Relaxed point defects in YBa7O8 (Fm-3m)

Each is one defect in a periodic cell, named by the atoms that it adds and removes. Nearby atoms may have rearranged, and its site needn't be the most stable one. Unless it was free, the lattice is the bulk crystal's, which may come from another functional.

One O vacancy (Ba28O31Y4), relaxed in r2SCAN+rVV10:
63
Lattice="0 10.8092 0 -10.8092 0 0 0 0 10.8092" pbc="T T T"
O -8.393 0.014 0.014
Ba -5.419 0.014 0.014
O -2.383 0.005 0.005
Y -0.001 -0.001 -0.001
O -10.795 2.416 0.014
O -5.418 2.988 0.014
Ba -10.795 5.39 0.014
O -7.821 5.391 0.014
Y -5.404 5.406 -0.001
O -3.022 5.399 0.005
O -5.41 7.787 0.005
O -10.804 8.426 0.005
O -10.795 0.014 2.416
O -5.418 5.391 2.416
Ba -5.303 2.702 2.702
O -2.702 2.702 2.702
Ba -0.101 2.702 2.702
Ba -2.702 5.43 2.702
Ba -8.107 5.506 2.702
O -8.107 8.107 2.702
Ba -5.38 8.107 2.702
O -2.702 8.107 2.702
Ba -0.025 8.107 2.702
Ba -8.107 10.708 2.702
Ba -2.702 10.784 2.702
O -5.418 0.014 2.988
O -10.795 5.391 2.988
Ba -10.795 0.014 5.39
O -7.821 0.014 5.391
Y -5.404 -0.001 5.406
O -3.022 0.005 5.399
O -5.418 2.416 5.391
Ba -2.702 2.702 5.43
O -10.795 2.988 5.391
O -8.393 5.391 5.391
Ba -5.419 5.39 5.39
O -2.383 5.399 5.399
Y -0.001 5.406 5.406
O -10.804 7.787 5.399
Ba -8.107 8.107 5.43
Ba -2.702 8.107 5.413
O -5.41 8.426 5.399
Ba -8.107 2.702 5.506
O -5.41 0.005 7.787
O -10.804 5.399 7.787
O -8.107 2.702 8.107
Ba -5.38 2.702 8.107
O -2.702 2.702 8.107
Ba -0.025 2.702 8.107
Ba -8.107 5.43 8.107
Ba -2.702 5.413 8.107
O -8.107 8.107 8.107
Ba -5.396 8.107 8.107
O -2.702 8.107 8.107
Ba -0.009 8.107 8.107
Ba -8.107 10.784 8.107
Ba -2.702 10.8 8.107
O -10.804 0.005 8.426
O -5.41 5.399 8.426
Ba -8.107 2.702 10.708
Ba -2.702 2.702 10.784
Ba -8.107 8.107 10.784
Ba -2.702 8.107 10.8
